Relaxed structures: Pnnm OsP2(001) on I-42d CuGaS2(101)

2 cells of OsP2(001) on 2 of CuGaS2(101), with [100] along [010]; the film is strained by +4.3% and −0.5% in the plane and −0.4% along its normal. The learned potential PET-MAD placed the film on the substrate, for up to three pairs of terminations. DFT then relaxed up to 6 Å on each side of the interface, with the rest of the substrate held and the rest of the film rigid, and the same atoms of each slab alone.

The interface (20 Cu, 20 Ga, 32 Os, 64 P and 40 S atoms), relaxed in r2SCAN+rVV10:
176
Lattice="5.3055 0 0 0 11.7306 0 0 0 60.48" pbc="T T F"
S 3.98 5.031 7.294
S 1.327 10.896 7.294
S 1.266 2.735 8.281
S 3.919 8.601 8.281
Ga 2.272 0.771 8.419
Ga 4.925 6.636 8.419
Ga 2.645 4.394 8.973
Ga 5.298 10.259 8.973
S 4.054 0.371 9.702
S 1.401 6.236 9.702
Cu 0.099 2.175 10.162
Cu 2.752 8.04 10.162
S 3.967 3.873 10.804
S 1.314 9.738 10.804
Cu 5.272 5.646 11.384
Cu 2.62 11.511 11.384
S 1.327 1.569 11.996
S 3.98 7.435 11.996
Ga 2.653 3.332 12.586
Ga 0 9.197 12.586
S 1.324 5.098 13.177
S 3.977 10.964 13.177
Ga 0 0.999 13.769
Ga 2.653 6.865 13.769
S 3.979 2.767 14.362
S 1.326 8.632 14.362
Cu 0 4.532 14.952
Cu 2.653 10.397 14.952
S 1.329 0.433 15.543
S 3.982 6.298 15.543
Cu 2.653 2.199 16.135
Cu 0 8.065 16.135
S 1.326 3.964 16.724
S 3.979 9.83 16.724
Ga 2.653 5.732 17.317
Ga 0 11.597 17.317
S 3.977 1.633 17.909
S 1.324 7.498 17.909
Ga 0 3.399 18.5
Ga 2.653 9.264 18.5
S 3.979 5.166 19.094
S 1.326 11.032 19.094
Cu 2.653 1.066 19.683
Cu 0 6.931 19.683
S 1.329 2.832 20.275
S 3.982 8.698 20.275
Cu 2.653 4.599 20.866
Cu 0 10.464 20.866
S 3.979 0.499 21.456
S 1.326 6.364 21.456
Ga 0 2.266 22.049
Ga 2.653 8.131 22.049
S 3.977 4.032 22.641
S 1.324 9.898 22.641
Ga 0 5.798 23.232
Ga 2.653 11.664 23.232
S 1.326 1.701 23.826
S 3.979 7.566 23.826
Cu 2.653 3.466 24.415
Cu 0 9.331 24.415
S 1.348 5.25 24.989
S 3.995 11.093 24.992
Cu 0.035 1.104 25.617
Cu 2.655 7.027 25.626
S 4.015 2.889 26.127
S 1.28 8.764 26.221
Ga 0.002 4.668 26.733
Ga 2.673 10.498 26.751
S 1.37 0.527 27.372
S 4.007 6.44 27.382
Ga 2.721 2.307 27.917
Ga 5.292 8.227 28.068
S 1.433 4.123 28.456
S 3.884 9.969 28.597
Cu 2.436 6.1 28.906
Cu 0.452 11.432 29.316
S 4.187 1.484 29.425
Cu 5.201 3.493 29.926
S 1.217 7.662 29.872
Cu 2.302 9.839 30.339
P 0.479 10.865 31.498
Os 4.873 1.375 31.661
P 0.377 4.958 31.693
Os 4.964 7.207 31.665
P 4.113 9.34 31.686
P 4.066 3.566 31.888
P 3.158 0.586 32.976
P 1.351 2.045 33.008
P 3.136 6.447 32.974
P 1.359 7.915 33.027
Os 2.256 10.116 33.003
Os 2.209 4.244 33.075
Os 4.905 1.294 34.515
P 4.02 3.493 34.536
P 0.46 4.982 34.518
Os 4.891 7.169 34.508
P 4.034 9.367 34.49
P 0.49 10.843 34.476
P 3.131 0.568 35.93
P 1.372 2.035 35.938
Os 2.249 4.236 35.934
P 3.122 6.437 35.938
P 1.368 7.907 35.933
Os 2.256 10.105 35.921
Os 4.901 1.305 37.386
P 4.022 3.516 37.384
P 0.479 4.959 37.384
Os 4.901 7.17 37.386
P 4.022 9.381 37.384
P 0.479 10.824 37.384
P 3.13 0.581 38.844
P 1.368 2.025 38.845
Os 2.252 4.236 38.841
P 3.13 6.447 38.844
P 1.368 7.89 38.845
Os 2.252 10.101 38.841
Os 4.901 1.305 40.305
P 4.022 3.516 40.302
P 0.479 4.959 40.303
Os 4.901 7.17 40.305
P 4.022 9.381 40.302
P 0.479 10.824 40.303
P 3.13 0.581 41.762
P 1.368 2.025 41.763
Os 2.252 4.236 41.759
P 3.13 6.447 41.762
P 1.368 7.89 41.763
Os 2.252 10.101 41.759
Os 4.901 1.305 43.223
P 4.022 3.516 43.221
P 0.479 4.959 43.221
Os 4.901 7.17 43.223
P 4.022 9.381 43.221
P 0.479 10.824 43.221
P 3.13 0.581 44.681
P 1.368 2.025 44.682
Os 2.252 4.236 44.678
P 3.13 6.447 44.681
P 1.368 7.89 44.682
Os 2.252 10.101 44.678
Os 4.901 1.305 46.142
P 4.022 3.516 46.139
P 0.479 4.959 46.14
Os 4.901 7.17 46.142
P 4.022 9.381 46.139
P 0.479 10.824 46.14
P 3.13 0.581 47.599
P 1.368 2.025 47.6
Os 2.252 4.236 47.596
P 3.13 6.447 47.599
P 1.368 7.89 47.6
Os 2.252 10.101 47.596
P 4.022 3.517 49.033
P 0.478 4.955 49.029
P 4.022 9.383 49.033
P 0.478 10.82 49.029
Os 4.903 1.304 49.064
Os 4.903 7.169 49.064
P 3.118 0.567 50.472
P 1.382 2.04 50.473
Os 2.249 4.237 50.452
P 3.118 6.432 50.472
P 1.382 7.905 50.473
Os 2.249 10.103 50.452
Os 4.902 1.305 51.922
Os 4.902 7.171 51.922
P 4.019 3.513 51.978
P 0.484 4.963 51.972
P 4.019 9.378 51.978
P 0.484 10.829 51.972
P 3.056 0.524 53.218
P 1.448 2.082 53.214
Os 2.251 4.238 53.229
P 3.056 6.389 53.218
P 1.448 7.947 53.214
Os 2.251 10.103 53.229

The strained slab of Pnnm OsP2(001) alone (32 Os and 64 P atoms), relaxed in r2SCAN+rVV10:
96
Lattice="5.3055 0 0 0 11.7306 0 0 0 34.56" pbc="T T F"
Os 4.901 1.296 6.497
P 4.093 3.454 6.454
P 0.403 5.003 6.454
Os 4.901 7.161 6.497
P 4.093 9.319 6.454
P 0.403 10.868 6.454
P 3.157 0.551 7.796
P 1.339 2.04 7.796
Os 2.248 4.229 7.819
P 3.157 6.417 7.796
P 1.339 7.906 7.796
Os 2.248 10.094 7.819
Os 4.901 1.296 9.308
P 4.024 3.49 9.272
P 0.472 4.966 9.272
Os 4.901 7.161 9.308
P 4.024 9.355 9.272
P 0.472 10.832 9.272
P 3.124 0.558 10.73
P 1.371 2.033 10.73
Os 2.248 4.228 10.712
P 3.124 6.424 10.73
P 1.371 7.898 10.73
Os 2.248 10.094 10.712
Os 4.9 1.296 12.174
P 4.021 3.507 12.172
P 0.478 4.95 12.172
Os 4.9 7.161 12.174
P 4.021 9.372 12.172
P 0.478 10.815 12.172
P 3.129 0.572 13.632
P 1.367 2.015 13.633
Os 2.251 4.227 13.629
P 3.129 6.437 13.632
P 1.367 7.88 13.633
Os 2.251 10.092 13.629
Os 4.9 1.296 15.093
P 4.021 3.507 15.09
P 0.478 4.95 15.091
Os 4.9 7.161 15.093
P 4.021 9.372 15.09
P 0.478 10.815 15.091
Os 2.251 4.227 16.547
Os 2.251 10.092 16.547
P 3.129 0.572 16.55
P 1.367 2.015 16.552
P 3.129 6.437 16.55
P 1.367 7.88 16.552
Os 4.9 1.296 18.011
P 4.021 3.507 18.009
P 0.478 4.95 18.009
Os 4.9 7.161 18.011
P 4.021 9.372 18.009
P 0.478 10.815 18.009
P 3.129 0.572 19.469
P 1.367 2.015 19.47
Os 2.251 4.227 19.466
P 3.129 6.437 19.469
P 1.367 7.88 19.47
Os 2.251 10.092 19.466
Os 4.9 1.296 20.93
P 4.021 3.507 20.927
P 0.478 4.95 20.928
Os 4.9 7.161 20.93
P 4.021 9.372 20.927
P 0.478 10.815 20.928
P 3.129 0.572 22.387
P 1.367 2.015 22.389
Os 2.251 4.227 22.384
P 3.129 6.437 22.387
P 1.367 7.88 22.389
Os 2.251 10.092 22.384
P 4.021 3.508 23.821
P 0.477 4.946 23.817
P 4.021 9.373 23.821
P 0.477 10.811 23.817
Os 4.902 1.295 23.852
Os 4.902 7.16 23.852
Os 2.248 4.228 25.24
Os 2.248 10.093 25.24
P 3.117 0.558 25.26
P 1.381 2.031 25.261
P 3.117 6.423 25.26
P 1.381 7.896 25.261
Os 4.901 1.296 26.71
Os 4.901 7.161 26.71
P 4.018 3.503 26.766
P 0.483 4.954 26.76
P 4.018 9.369 26.766
P 0.483 10.819 26.76
P 3.055 0.514 28.006
P 1.446 2.072 28.002
Os 2.249 4.228 28.017
P 3.055 6.38 28.006
P 1.446 7.938 28.002
Os 2.249 10.094 28.017

The interface (20 Cu, 20 Ga, 32 Os, 64 P and 40 S atoms), relaxed in r2SCAN+rVV10:
176
Lattice="5.3055 0 0 0 11.7306 0 0 0 60.48" pbc="T T F"
S 3.659 1.563 7.243
S 1.006 7.428 7.243
Cu 5.232 0.267 7.798
Cu 2.58 6.132 7.798
Cu 5.001 2.854 8.45
Cu 2.348 8.719 8.45
S 4.074 4.95 8.75
S 1.421 10.816 8.75
Ga 2.738 0.956 9.201
Ga 0.085 6.821 9.201
S 1.361 2.685 9.906
S 4.013 8.55 9.906
Ga 2.645 4.486 10.496
Ga 5.298 10.351 10.496
S 3.971 0.38 11.08
S 1.318 6.245 11.08
Cu 0.001 2.138 11.657
Cu 2.654 8.004 11.657
S 3.982 3.899 12.257
S 1.329 9.764 12.257
Cu 0 5.665 12.848
Cu 2.653 11.53 12.848
S 1.326 1.565 13.438
S 3.979 7.43 13.438
Ga 2.653 3.332 14.031
Ga 0 9.197 14.031
S 1.324 5.098 14.623
S 3.977 10.964 14.623
Ga 0 0.999 15.214
Ga 2.653 6.865 15.214
S 3.979 2.767 15.808
S 1.326 8.632 15.808
Cu 0 4.532 16.397
Cu 2.653 10.397 16.397
S 1.329 0.433 16.989
S 3.982 6.298 16.989
Cu 2.653 2.199 17.58
Cu 0 8.065 17.58
S 1.326 3.964 18.169
S 3.979 9.83 18.169
Ga 2.653 5.732 18.763
Ga 0 11.597 18.763
S 3.977 1.633 19.355
S 1.324 7.498 19.355
Ga 0 3.399 19.946
Ga 2.653 9.264 19.946
S 3.979 5.166 20.54
S 1.326 11.032 20.54
Cu 2.653 1.066 21.129
Cu 0 6.931 21.129
S 1.329 2.832 21.721
S 3.982 8.698 21.721
Cu 2.653 4.599 22.312
Cu 0 10.464 22.312
S 3.979 0.499 22.901
S 1.326 6.364 22.901
Ga 0 2.266 23.495
Ga 2.653 8.131 23.495
S 3.977 4.032 24.086
S 1.324 9.898 24.086
Ga 5.301 5.8 24.661
Ga 2.659 11.665 24.674
S 1.307 1.674 25.286
S 4.001 7.571 25.274
Cu 2.636 3.439 25.83
Cu 0.052 9.323 25.921
S 1.318 5.211 26.404
S 3.991 11.099 26.438
Cu 2.702 6.916 27.029
Cu 0.044 1.114 27.127
S 3.923 2.85 27.608
S 1.427 8.7 27.652
Ga 5.241 4.614 28.125
Ga 2.606 10.608 28.203
S 1.374 0.642 28.934
S 3.897 6.282 28.86
Ga 0.123 7.9 29.393
Ga 2.713 2.421 29.543
S 4.397 10.034 29.585
S 1.279 4.282 29.902
P 3.951 2.545 31.536
Os 4.876 4.74 31.642
P 0.36 6.995 31.59
P 0.324 1.001 31.701
Os 4.768 10.587 31.787
P 3.96 8.389 32.035
P 1.234 3.991 33.011
P 3.042 5.462 32.964
Os 2.124 1.789 33.072
Os 2.105 7.676 33.101
P 1.238 9.885 33.109
P 3.036 11.353 33.09
P 0.338 1.081 34.544
P 3.886 2.55 34.501
Os 4.77 4.745 34.517
P 0.36 6.912 34.542
P 3.95 8.424 34.605
Os 4.791 10.616 34.612
Os 2.12 1.812 35.973
P 1.246 4.004 35.959
P 3.012 5.466 35.963
Os 2.151 7.667 35.969
P 1.268 9.871 36.002
P 3.006 11.351 36
P 0.364 1.081 37.432
P 3.907 2.524 37.432
Os 4.786 4.735 37.434
P 0.364 6.947 37.432
P 3.907 8.39 37.432
Os 4.786 10.601 37.434
Os 2.138 1.804 38.889
P 1.254 4.016 38.893
P 3.015 5.459 38.892
Os 2.138 7.67 38.889
P 1.254 9.881 38.893
P 3.015 11.324 38.892
P 0.364 1.081 40.351
P 3.907 2.524 40.35
Os 4.786 4.735 40.353
P 0.364 6.947 40.351
P 3.907 8.39 40.35
Os 4.786 10.601 40.353
Os 2.138 1.804 41.807
P 1.254 4.016 41.811
P 3.015 5.459 41.81
Os 2.138 7.67 41.807
P 1.254 9.881 41.811
P 3.015 11.324 41.81
P 0.364 1.081 43.269
P 3.907 2.524 43.269
Os 4.786 4.735 43.271
P 0.364 6.947 43.269
P 3.907 8.39 43.269
Os 4.786 10.601 43.271
Os 2.138 1.804 44.726
P 1.254 4.016 44.73
P 3.015 5.459 44.729
Os 2.138 7.67 44.726
P 1.254 9.881 44.73
P 3.015 11.324 44.729
P 0.364 1.081 46.188
P 3.907 2.524 46.187
Os 4.786 4.735 46.19
P 0.364 6.947 46.188
P 3.907 8.39 46.187
Os 4.786 10.601 46.19
Os 2.138 1.804 47.644
P 1.254 4.016 47.649
P 3.015 5.459 47.647
Os 2.138 7.67 47.644
P 1.254 9.881 47.649
P 3.015 11.324 47.647
P 0.363 1.085 49.077
P 3.908 2.523 49.081
Os 4.788 4.736 49.112
P 0.363 6.951 49.077
P 3.908 8.388 49.081
Os 4.788 10.602 49.112
Os 2.135 1.803 50.5
P 1.268 4 50.521
P 3.003 5.473 50.52
Os 2.135 7.668 50.5
P 1.268 9.866 50.521
P 3.003 11.339 50.52
P 0.369 1.077 52.02
P 3.905 2.527 52.026
Os 4.787 4.735 51.97
P 0.369 6.942 52.02
P 3.905 8.393 52.026
Os 4.787 10.601 51.97
Os 2.136 1.803 53.277
P 1.333 3.959 53.262
P 2.942 5.517 53.266
Os 2.136 7.668 53.277
P 1.333 9.824 53.262
P 2.942 11.382 53.266
